Relaxed surfaces of GdLiBe2Hg16Se20 (P1)

Miller indices refer to the conventional cell with roughly a = 9.5 Å, b = 9.5 Å, c = 12.1 Å, alpha = 90.0°, beta = 90.0°, gamma = 90.0°. A slab's termination, or an adsorbate's site, needn't be the most stable one. Unless it was free, the lattice is the bulk crystal's, which may come from another functional.

A (1-20) slab (6 Be, 3 Gd, 48 Hg, 3 Li and 60 Se atoms, net moment 21 μB), relaxed in r2SCAN+rVV10 with the first 40 atoms held:
120
Lattice="12.0268 0 0 0.0048 21.3193 0 0 0 26.5317" pbc="T T F"
Se 4.426 4.082 12.036
Se 10.456 4.162 11.962
Hg 3.144 6.372 12
Hg 9.025 6.438 11.983
Hg 8.904 1.931 12.11
Se 4.656 8.517 12.122
Se 10.667 8.52 12.086
Se 4.55 12.811 12.105
Se 10.274 17.296 12.087
Be 3.042 19.162 12.132
Be 9.029 19.173 12.122
Se 10.338 21.012 12.129
Se 4.186 21.072 12.094
Li 3.028 1.986 12.154
Hg 8.921 14.96 12.205
Se 4.294 17.3 12.15
Hg 8.961 10.536 12.258
Hg 3.042 10.608 12.258
Se 10.501 12.802 12.253
Hg 3.012 14.941 12.307
Hg 5.918 0 14.014
Hg 0.032 17.118 14.011
Se 1.73 19.166 13.978
Se 7.713 19.257 13.952
Hg 5.964 4.343 14.106
Hg 0.091 21.253 14.099
Se 1.636 2.077 14.248
Gd 12.017 4.259 14.227
Se 7.545 6.444 14.192
Se 1.587 6.497 14.235
Hg 5.991 17.302 14.247
Se 7.481 2.128 14.335
Se 7.336 14.934 14.278
Hg 5.999 8.605 14.434
Hg 12.023 8.668 14.364
Hg 5.908 12.661 14.388
Hg 0.091 12.794 14.428
Se 1.497 14.982 14.437
Se 1.713 10.669 14.555
Se 7.701 10.674 14.57
Se 4.426 12.59 7.457
Se 4.56 0.098 7.648
Se 10.634 0.07 7.641
Se 4.8 17.367 7.623
Se 4.332 4.562 7.711
Se 10.268 4.591 7.68
Se 10.371 8.125 7.74
Se 4.19 8.171 7.659
Se 10.461 12.752 7.719
Se 10.676 17.076 7.657
Hg 3.98 15.011 7.886
Li 3.179 10.436 8.116
Hg 9.373 2.212 8.376
Be 3.346 6.359 8.42
Hg 9.444 10.447 8.418
Hg 3.355 2.276 8.468
Be 9.319 6.37 8.503
Hg 9.29 15.077 8.483
Hg 9.466 19.22 8.503
Hg 3.311 19.338 8.554
Hg 0.003 4.182 9.531
Hg 5.776 8.622 9.575
Hg 0.061 8.435 9.719
Hg 5.696 12.633 9.672
Hg 5.916 4.43 9.827
Se 1.649 6.309 9.796
Se 7.597 6.489 9.788
Se 1.752 15.048 9.879
Hg 11.962 21.294 9.915
Se 7.332 2.138 10.006
Se 1.557 10.594 10.009
Gd 0.053 12.878 9.956
Hg 11.976 16.983 10
Hg 5.927 17.176 10.029
Hg 5.807 21.239 9.973
Se 7.417 10.623 10.1
Se 7.294 14.862 10.071
Se 1.422 2.132 10.23
Se 1.56 19.166 10.406
Se 7.649 19.245 10.358
Se 10.261 16.864 15.907
Se 10.486 0.012 16.229
Se 10.244 8.778 16.343
Hg 8.8 19.165 16.313
Se 4.433 4.23 16.369
Se 4.267 8.782 16.432
Be 3.021 10.709 16.449
Be 9.022 10.703 16.427
Se 10.401 12.444 16.43
Se 4.145 12.654 16.413
Hg 8.855 14.565 16.425
Se 4.467 20.95 16.35
Hg 3.007 1.881 16.518
Hg 9.08 2.23 16.493
Hg 8.76 6.53 16.542
Se 4.553 16.828 16.463
Hg 2.591 18.571 16.491
Se 10.567 4.442 16.592
Hg 2.93 6.437 16.616
Li 2.74 14.931 16.744
Hg 6.158 0.727 17.745
Hg 6.296 12.717 17.839
Hg 0.281 8.653 17.868
Hg 6.383 8.724 17.943
Hg 0.33 0.069 17.997
Hg 6.379 4.418 18.036
Hg 6.593 17.082 18.021
Hg 0.566 12.806 18.131
Hg 0.657 4.245 18.26
Se 1.887 10.637 18.366
Se 7.934 10.73 18.357
Gd 10.901 17.15 18.471
Se 0.889 15.239 18.634
Se 1.056 18.936 18.566
Se 7.735 2.253 18.841
Se 7.673 14.777 18.782
Se 8.364 18.804 18.848
Se 1.745 2.012 18.874
Se 7.549 6.546 18.861
Se 1.546 6.581 18.855

A (010) slab (4 Be, 2 Gd, 32 Hg, 2 Li and 40 Se atoms, net moment 14 μB), relaxed in r2SCAN+rVV10 with the first 40 atoms held:
80
Lattice="9.5413 0 0 0.0059 12.0267 0 0 0 33.6191" pbc="T T F"
Li 1.073 8.99 12.693
Hg 1.1 3.113 12.757
Se 5.495 4.307 12.897
Se 5.591 10.29 12.915
Hg 7.377 6.028 13.509
Se 3.109 1.683 13.742
Se 3.043 7.835 13.746
Hg 7.439 11.987 13.803
Se 9.538 10.521 14.378
Se 9.508 4.682 14.541
Be 4.751 2.992 14.571
Be 4.768 8.978 14.568
Se 6.413 1.746 15.443
Se 6.441 7.725 15.385
Hg 1.95 11.926 15.366
Hg 2.049 6.109 15.461
Se 3.906 4.315 16.188
Se 3.907 10.303 16.203
Hg 8.621 9.007 16.301
Hg 8.555 3.098 16.383
Hg 5.696 6.017 17.236
Se 0.965 1.516 17.307
Hg 5.611 12.019 17.27
Se 0.893 7.467 17.435
Hg 2.993 3.055 18.317
Hg 2.932 8.974 18.285
Se 7.519 4.469 18.42
Se 7.494 10.427 18.358
Se 4.74 7.359 19.342
Se 4.718 1.348 19.373
Hg 9.36 6.05 19.437
Gd 9.492 12.023 19.367
Se 1.901 4.531 20.225
Se 1.91 10.377 20.325
Hg 6.534 2.99 20.398
Hg 6.604 8.871 20.413
Se 8.56 1.557 21.436
Se 8.667 7.587 21.405
Hg 3.761 11.925 21.418
Hg 3.661 6.094 21.464
Se 0.83 7.254 7.408
Se 0.786 1.16 7.541
Se 7.641 4.136 8.635
Se 7.559 10.069 8.557
Hg 6.005 5.914 8.999
Hg 1.687 8.859 9.012
Hg 6.014 11.924 8.999
Hg 1.583 2.845 9.11
Hg 9.371 6.101 9.483
Gd 9.473 11.8 9.699
Se 4.551 1.708 9.765
Se 4.548 7.723 9.77
Se 1.899 4.671 10.758
Hg 6.739 3.078 10.894
Hg 6.739 8.896 10.927
Se 2.046 10.482 10.883
Se 8.727 7.426 11.717
Hg 4.14 0.17 11.845
Se 8.64 1.44 11.789
Hg 3.962 6.258 11.905
Hg 0.855 3.33 22.358
Se 5.492 4.288 22.423
Li 0.927 9.161 22.374
Se 5.6 10.283 22.429
Hg 7.351 6.06 23.126
Se 2.993 1.762 23.17
Se 2.99 7.863 23.27
Hg 7.475 11.957 23.422
Be 4.707 2.939 24.154
Be 4.79 8.96 24.169
Se 0.196 10.812 24.2
Se 0.069 4.877 24.307
Hg 3.215 5.904 24.814
Hg 3.136 11.856 24.791
Hg 7.929 3.181 24.909
Hg 8.117 9.089 24.857
Se 6.175 1.483 25.11
Se 6.266 7.487 25.09
Se 4.028 3.936 25.953
Se 4.135 9.987 25.965
